Relaxed structures from a DFT study of Al(C2H5)2(acac) adsorbed on Al/Co-terminated CoAl(110)

They can include metastable forms and reference structures, such as a clean host or a free molecule. Learned potentials proposed many of the starting structures, and made any amorphous part.

A slab (Al57C9Co56H17O2), relaxed in rev-vdW-DF2 with the first 56 atoms held:
141
Lattice="13.9062 0 0 -4.6354 11.472 0 0 0 25" pbc="T T F"
Al 0 0 6
Al 6.953 0 6
Co 4.635 0.819 6
Co 11.589 0.819 6
Al 2.318 1.639 6
Al 9.271 1.639 6
Co 0 2.458 6
Co 6.953 2.458 6
Al 4.635 3.278 6
Al 11.589 3.278 6
Co 2.318 4.097 6
Co 9.271 4.097 6
Al 0 4.917 6
Al 6.953 4.917 6
Co -2.318 5.736 6
Co 4.635 5.736 6
Al 2.318 6.555 6
Al 9.271 6.555 6
Co 0 7.375 6
Co 6.953 7.375 6
Al -2.318 8.194 6
Al 4.635 8.194 6
Co 2.318 9.014 6
Co 9.271 9.014 6
Al 0 9.833 6
Al 6.953 9.833 6
Co -2.318 10.653 6
Co 4.635 10.653 6
Al 3.477 0 8.007
Al 10.43 0 8.007
Co 1.159 0.819 8.007
Co 8.112 0.819 8.007
Al 5.794 1.639 8.007
Al 12.747 1.639 8.007
Co 3.477 2.458 8.007
Co 10.43 2.458 8.007
Al 1.159 3.278 8.007
Al 8.112 3.278 8.007
Co -1.159 4.097 8.007
Co 5.794 4.097 8.007
Al 3.477 4.917 8.007
Al 10.43 4.917 8.007
Co 1.159 5.736 8.007
Co 8.112 5.736 8.007
Al -1.159 6.555 8.007
Al 5.794 6.555 8.007
Co 3.477 7.375 8.007
Co 10.43 7.375 8.007
Al 1.159 8.194 8.007
Al 8.112 8.194 8.007
Co -1.159 9.014 8.007
Co 5.794 9.014 8.007
Al -3.477 9.833 8.007
Al 3.477 9.833 8.007
Co 1.159 10.653 8.007
Co 8.112 10.653 8.007
Co 11.581 0.821 9.996
Al 2.314 1.632 10.018
Al 9.259 1.635 10.045
Co -0.008 2.45 9.984
Co 6.946 2.454 10.02
Al 4.632 3.287 10.012
Al 11.585 3.272 10.008
Co 2.31 4.09 9.985
Co 9.278 4.094 9.986
Al -0.01 4.909 10.006
Al 6.971 4.931 9.985
Co 4.645 5.746 9.973
Co 11.586 5.73 9.989
Al 2.321 6.549 9.994
Al 9.275 6.557 10.015
Co -0.004 7.366 9.979
Co 6.962 7.383 9.991
Al -2.322 8.193 10.009
Al 4.649 8.195 10.002
Co 2.318 9.021 9.976
Co 9.274 9.014 9.997
Al 0.002 9.832 10.029
Al 6.955 9.839 10.008
Co -2.303 10.656 10.026
Co 4.626 10.672 9.993
Al 9.268 11.464 10.012
Al 6.943 0 10.056
Co 4.635 0.813 10.101
Co 1.149 0.798 11.928
Co 3.429 2.502 11.948
Co 10.448 2.466 11.946
Co -1.177 4.082 11.934
Co 5.828 4.203 11.881
Co 1.157 5.71 11.92
Co 8.108 5.739 11.935
Co 3.493 7.355 11.914
Co 10.436 7.372 11.937
Co -1.162 8.979 11.922
Co 5.82 9.026 11.932
Co 8.104 10.645 11.941
Al 1.189 8.114 12.032
Al 3.524 9.758 12.049
Al 10.416 0.005 12.122
Co 8.033 0.759 12.077
Al 12.749 1.621 12.129
Al 5.777 1.78 12.149
Al 1.112 3.274 12.083
Al 8.141 3.285 12.078
Al 3.481 4.949 12.052
Al 10.42 4.926 12.135
Al -1.161 6.525 12.108
Al 5.808 6.603 12.143
Al 8.128 8.191 12.144
Al -3.48 9.826 12.135
Co 1.2 10.503 12.081
Al 3.488 0.013 12.32
H 3.42 2.943 13.684
C 7.19 0.821 13.945
O 6.099 1.802 14.017
C 0.593 10.496 13.993
C 1.981 10.92 13.972
O -0.485 11.457 14.139
H 2.665 10.18 14.415
H -0.708 8.821 14.475
H 1.031 8.496 14.747
C 3.297 2.79 14.824
C 0.246 9.267 14.807
H 8.655 2.113 14.886
H 2.284 2.366 14.937
H 9.03 0.38 15.004
C 8.215 1.117 15.028
H 2.633 4.882 15.069
Al 4.68 1.433 15.164
H 4.379 4.634 15.303
C 3.389 4.175 15.458
H 0.127 9.558 15.867
H 7.737 1.078 16.023
H 3.228 4.099 16.546
H 5.862 0.029 16.987
C 5.163 0.885 16.994
H -1.288 11.167 17.367
H 5.713 1.703 17.493
C 3.912 0.527 17.82
H 3.216 1.378 17.891
H 4.159 0.227 18.851

A slab (Al57C9Co56H17O2), relaxed in rev-vdW-DF2 with the first 56 atoms held:
141
Lattice="13.9062 0 0 -4.6354 11.472 0 0 0 25" pbc="T T F"
Al 0 0 6
Al 6.953 0 6
Co 4.635 0.819 6
Co 11.589 0.819 6
Al 2.318 1.639 6
Al 9.271 1.639 6
Co 0 2.458 6
Co 6.953 2.458 6
Al 4.635 3.278 6
Al 11.589 3.278 6
Co 2.318 4.097 6
Co 9.271 4.097 6
Al 0 4.917 6
Al 6.953 4.917 6
Co -2.318 5.736 6
Co 4.635 5.736 6
Al 2.318 6.555 6
Al 9.271 6.555 6
Co 0 7.375 6
Co 6.953 7.375 6
Al -2.318 8.194 6
Al 4.635 8.194 6
Co 2.318 9.014 6
Co 9.271 9.014 6
Al 0 9.833 6
Al 6.953 9.833 6
Co -2.318 10.653 6
Co 4.635 10.653 6
Al 3.477 0 8.007
Al 10.43 0 8.007
Co 1.159 0.819 8.007
Co 8.112 0.819 8.007
Al 5.794 1.639 8.007
Al 12.747 1.639 8.007
Co 3.477 2.458 8.007
Co 10.43 2.458 8.007
Al 1.159 3.278 8.007
Al 8.112 3.278 8.007
Co -1.159 4.097 8.007
Co 5.794 4.097 8.007
Al 3.477 4.917 8.007
Al 10.43 4.917 8.007
Co 1.159 5.736 8.007
Co 8.112 5.736 8.007
Al -1.159 6.555 8.007
Al 5.794 6.555 8.007
Co 3.477 7.375 8.007
Co 10.43 7.375 8.007
Al 1.159 8.194 8.007
Al 8.112 8.194 8.007
Co -1.159 9.014 8.007
Co 5.794 9.014 8.007
Al -3.477 9.833 8.007
Al 3.477 9.833 8.007
Co 1.159 10.653 8.007
Co 8.112 10.653 8.007
Al 6.945 0.006 10.005
Co 4.634 0.826 9.998
Co 11.6 0.819 9.979
Al 2.321 1.635 10.011
Al 9.276 1.634 9.999
Co 0.009 2.457 9.992
Co 6.943 2.474 9.993
Al 4.646 3.285 10.043
Al 11.603 3.271 9.998
Co 2.323 4.088 9.987
Co 9.269 4.101 9.977
Al 0.007 4.915 10.01
Co -2.309 5.736 9.979
Co 4.643 5.74 10.019
Al 2.301 6.546 9.984
Al 9.271 6.554 10.029
Co -0.005 7.376 9.986
Al -2.32 8.197 10.007
Al 4.624 8.201 10.012
Co 2.3 9.016 9.978
Co 9.26 9.001 10.025
Al -0.007 9.836 10.015
Al 6.957 9.833 10.017
Co -2.32 10.651 9.995
Co 4.632 10.654 9.986
Al -4.629 11.469 10.009
Al 6.96 4.927 10.056
Co 6.958 7.373 10.1
Co 1.166 0.819 11.938
Co 8.108 0.807 11.925
Co 3.468 2.438 11.945
Co 10.467 2.444 11.917
Co -1.133 4.085 11.928
Co 1.17 5.74 11.934
Co 3.366 7.381 11.88
Co 10.457 7.371 11.923
Co -1.175 9.009 11.935
Co 5.764 9.072 11.945
Co 1.148 10.668 11.938
Co 8.132 10.658 11.927
Al 8.181 3.212 12.05
Al 10.497 4.868 12.036
Al 10.435 0.037 12.069
Al 12.769 1.635 12.133
Al 5.803 1.653 12.123
Al 1.166 3.279 12.136
Co 5.883 4.143 12.072
Al 3.467 4.886 12.076
Co 8.239 5.653 12.083
Al -1.136 6.545 12.11
Al 5.666 6.614 12.143
Al 1.113 8.212 12.138
Al -3.479 9.836 12.137
Al 3.431 9.841 12.071
Al -1.164 11.459 12.137
Al 8.087 8.192 12.321
H 5.573 9.427 13.694
C 6.101 4.953 13.938
C 7.585 5.056 13.972
C 8.431 6.235 13.996
O 5.521 6.301 14.008
O 7.864 7.565 14.138
H 8.065 4.171 14.419
H 10.435 6.928 14.478
H 10.18 5.18 14.762
C 9.704 6.172 14.813
C 5.395 9.245 14.82
H 4.405 3.985 14.883
H 4.296 9.153 14.898
H 5.922 3.064 14.989
C 5.491 4.075 15.02
Al 6.312 7.535 15.15
H 5.391 11.422 15.188
H 6.978 10.646 15.392
C 5.895 10.501 15.533
H 9.463 6.387 15.871
H 5.689 4.508 16.017
H 5.71 10.418 16.616
H 7.161 5.944 17.019
C 6.643 6.92 16.993
H 7.357 7.634 17.445
H 4.635 6.143 17.459
C 5.368 6.864 17.855
H 4.86 7.841 17.89
H 5.575 6.572 18.898

A slab (Al57C9Co56H17O2), relaxed in rev-vdW-DF2 with the first 56 atoms held:
141
Lattice="13.9062 0 0 -4.6354 11.472 0 0 0 25" pbc="T T F"
Al 0 0 6
Al 6.953 0 6
Co 4.635 0.819 6
Co 11.589 0.819 6
Al 2.318 1.639 6
Al 9.271 1.639 6
Co 0 2.458 6
Co 6.953 2.458 6
Al 4.635 3.278 6
Al 11.589 3.278 6
Co 2.318 4.097 6
Co 9.271 4.097 6
Al 0 4.917 6
Al 6.953 4.917 6
Co -2.318 5.736 6
Co 4.635 5.736 6
Al 2.318 6.555 6
Al 9.271 6.555 6
Co 0 7.375 6
Co 6.953 7.375 6
Al -2.318 8.194 6
Al 4.635 8.194 6
Co 2.318 9.014 6
Co 9.271 9.014 6
Al 0 9.833 6
Al 6.953 9.833 6
Co -2.318 10.653 6
Co 4.635 10.653 6
Al 3.477 0 8.007
Al 10.43 0 8.007
Co 1.159 0.819 8.007
Co 8.112 0.819 8.007
Al 5.794 1.639 8.007
Al 12.747 1.639 8.007
Co 3.477 2.458 8.007
Co 10.43 2.458 8.007
Al 1.159 3.278 8.007
Al 8.112 3.278 8.007
Co -1.159 4.097 8.007
Co 5.794 4.097 8.007
Al 3.477 4.917 8.007
Al 10.43 4.917 8.007
Co 1.159 5.736 8.007
Co 8.112 5.736 8.007
Al -1.159 6.555 8.007
Al 5.794 6.555 8.007
Co 3.477 7.375 8.007
Co 10.43 7.375 8.007
Al 1.159 8.194 8.007
Al 8.112 8.194 8.007
Co -1.159 9.014 8.007
Co 5.794 9.014 8.007
Al -3.477 9.833 8.007
Al 3.477 9.833 8.007
Co 1.159 10.653 8.007
Co 8.112 10.653 8.007
Al 6.945 0.006 10.005
Co 4.634 0.826 9.998
Co 11.6 0.819 9.979
Al 2.321 1.635 10.011
Al 9.276 1.634 9.999
Co 0.009 2.457 9.992
Co 6.943 2.474 9.993
Al 4.646 3.285 10.043
Al 11.603 3.271 9.998
Co 2.323 4.088 9.987
Co 9.269 4.101 9.977
Al 0.007 4.915 10.01
Co -2.309 5.736 9.979
Co 4.643 5.74 10.019
Al 2.301 6.546 9.984
Al 9.271 6.554 10.029
Co -0.005 7.376 9.986
Al -2.32 8.197 10.007
Al 4.624 8.201 10.012
Co 2.3 9.016 9.978
Co 9.26 9.001 10.025
Al -0.007 9.836 10.015
Al 6.957 9.833 10.018
Co -2.32 10.651 9.995
Co 4.632 10.654 9.986
Al -4.629 11.469 10.01
Al 6.96 4.927 10.056
Co 6.958 7.372 10.1
Co 1.166 0.819 11.938
Co 8.108 0.807 11.924
Co 3.468 2.438 11.945
Co 10.467 2.443 11.917
Co -1.133 4.085 11.928
Co 1.17 5.74 11.933
Co 3.366 7.381 11.88
Co 10.457 7.37 11.923
Co -1.175 9.009 11.935
Co 5.764 9.072 11.946
Co 1.148 10.668 11.938
Co 8.132 10.658 11.928
Al 8.181 3.212 12.049
Al 10.497 4.867 12.036
Al 10.435 0.037 12.069
Al 12.769 1.635 12.133
Al 5.803 1.653 12.122
Al 1.166 3.279 12.136
Co 5.883 4.143 12.072
Al 3.467 4.886 12.076
Co 8.239 5.653 12.083
Al -1.136 6.545 12.11
Al 5.666 6.614 12.143
Al 1.113 8.212 12.138
Al -3.479 9.836 12.138
Al 3.431 9.841 12.071
Al -1.164 11.458 12.137
Al 8.087 8.192 12.322
H 5.557 9.426 13.695
C 6.1 4.953 13.938
C 7.584 5.055 13.972
C 8.431 6.234 13.997
O 5.521 6.301 14.008
O 7.865 7.564 14.138
H 8.064 4.17 14.418
H 10.436 6.925 14.479
H 10.179 5.177 14.762
C 9.704 6.169 14.814
C 5.403 9.249 14.825
H 4.403 3.986 14.882
H 4.305 9.169 14.923
H 5.918 3.063 14.986
C 5.489 4.075 15.019
Al 6.313 7.535 15.151
H 5.429 11.427 15.187
H 7.011 10.635 15.364
C 5.929 10.501 15.525
H 9.463 6.384 15.871
H 5.688 4.506 16.016
H 5.763 10.423 16.612
H 7.164 5.943 17.017
C 6.642 6.915 16.992
H 7.352 7.631 17.449
H 4.637 6.127 17.452
C 5.365 6.851 17.852
H 4.853 7.826 17.888
H 5.572 6.557 18.894

A slab (Al57C9Co56H17O2), relaxed in rev-vdW-DF2 with the first 56 atoms held:
141
Lattice="13.9062 0 0 -4.6354 11.472 0 0 0 25" pbc="T T F"
Al 0 0 6
Al 6.953 0 6
Co 4.635 0.819 6
Co 11.589 0.819 6
Al 2.318 1.639 6
Al 9.271 1.639 6
Co 0 2.458 6
Co 6.953 2.458 6
Al 4.635 3.278 6
Al 11.589 3.278 6
Co 2.318 4.097 6
Co 9.271 4.097 6
Al 0 4.917 6
Al 6.953 4.917 6
Co -2.318 5.736 6
Co 4.635 5.736 6
Al 2.318 6.555 6
Al 9.271 6.555 6
Co 0 7.375 6
Co 6.953 7.375 6
Al -2.318 8.194 6
Al 4.635 8.194 6
Co 2.318 9.014 6
Co 9.271 9.014 6
Al 0 9.833 6
Al 6.953 9.833 6
Co -2.318 10.653 6
Co 4.635 10.653 6
Al 3.477 0 8.007
Al 10.43 0 8.007
Co 1.159 0.819 8.007
Co 8.112 0.819 8.007
Al 5.794 1.639 8.007
Al 12.747 1.639 8.007
Co 3.477 2.458 8.007
Co 10.43 2.458 8.007
Al 1.159 3.278 8.007
Al 8.112 3.278 8.007
Co -1.159 4.097 8.007
Co 5.794 4.097 8.007
Al 3.477 4.917 8.007
Al 10.43 4.917 8.007
Co 1.159 5.736 8.007
Co 8.112 5.736 8.007
Al -1.159 6.555 8.007
Al 5.794 6.555 8.007
Co 3.477 7.375 8.007
Co 10.43 7.375 8.007
Al 1.159 8.194 8.007
Al 8.112 8.194 8.007
Co -1.159 9.014 8.007
Co 5.794 9.014 8.007
Al -3.477 9.833 8.007
Al 3.477 9.833 8.007
Co 1.159 10.653 8.007
Co 8.112 10.653 8.007
Al -0.002 0.003 10.007
Al 6.941 0.006 10.011
Co 4.618 0.822 9.978
Co 11.577 0.806 10.025
Al 2.311 1.642 10.015
Al 9.275 1.639 10.017
Co -0.002 2.457 9.996
Co 6.95 2.459 9.986
Al 4.627 3.284 10.005
Al 11.596 3.275 10.01
Co 2.317 4.104 9.998
Co 9.283 4.096 9.979
Al 0.003 4.913 10.011
Al 6.958 4.912 9.999
Co -2.309 5.735 9.992
Co 4.625 5.752 9.993
Al 9.286 6.549 9.998
Al 2.328 6.563 10.043
Co 0.005 7.365 9.987
Co 6.951 7.379 9.977
Al -2.31 8.192 10.01
Co 2.326 9.017 10.019
Co 9.279 9.014 9.979
Al -0.017 9.823 9.984
Al 6.953 9.832 10.029
Co -2.323 10.653 9.986
Al 4.642 8.204 10.056
Co 4.64 10.651 10.099
Co 1.143 0.815 11.935
Co 8.081 0.879 11.945
Co 3.466 2.474 11.938
Co 10.45 2.463 11.927
Co -1.151 4.097 11.938
Co 5.79 4.085 11.925
Co 1.151 5.715 11.945
Co 8.149 5.721 11.917
Co 10.456 7.363 11.928
Co -1.148 9.017 11.934
Co 8.139 10.648 11.923
Co 1.049 10.658 11.88
Al 5.863 6.49 12.049
Al 8.179 8.145 12.034
Al 3.431 0.018 12.137
Al 5.75 1.647 12.071
Al 12.745 1.641 12.138
Al 1.154 3.264 12.137
Al 8.117 3.315 12.068
Al 3.485 4.931 12.123
Al 10.451 4.912 12.133
Al -1.151 6.556 12.136
Co 3.566 7.42 12.072
Al 1.15 8.164 12.076
Co 5.92 8.932 12.083
Al -3.454 9.823 12.11
Al 3.349 9.891 12.144
Al 5.768 11.467 12.322
H 8.081 1.19 13.693
C 3.786 8.226 13.939
C 5.271 8.333 13.972
C 6.113 9.515 13.996
O 3.205 9.574 14.011
O 5.543 10.843 14.142
H 5.753 7.449 14.418
H 8.12 10.21 14.466
H 6.602 0.834 14.68
H 7.869 8.461 14.748
C 7.688 1.015 14.77
C 7.391 9.452 14.805
H 2.093 7.25 14.879
H 3.617 6.345 15.003
C 3.177 7.352 15.023
H 7.457 3.185 15.081
Al 3.992 10.799 15.162
C 7.97 2.311 15.523
H 9.047 2.541 15.554
H 7.159 9.664 15.865
H 3.362 7.795 16.019
H 7.617 2.225 16.563
H 4.957 9.222 16.953
C 4.392 10.171 16.987
H 10.768 0.009 17.315
H 3.45 9.927 17.511
C 5.182 11.212 17.804
H 9.25 0.675 17.927
H 5.43 10.851 18.815
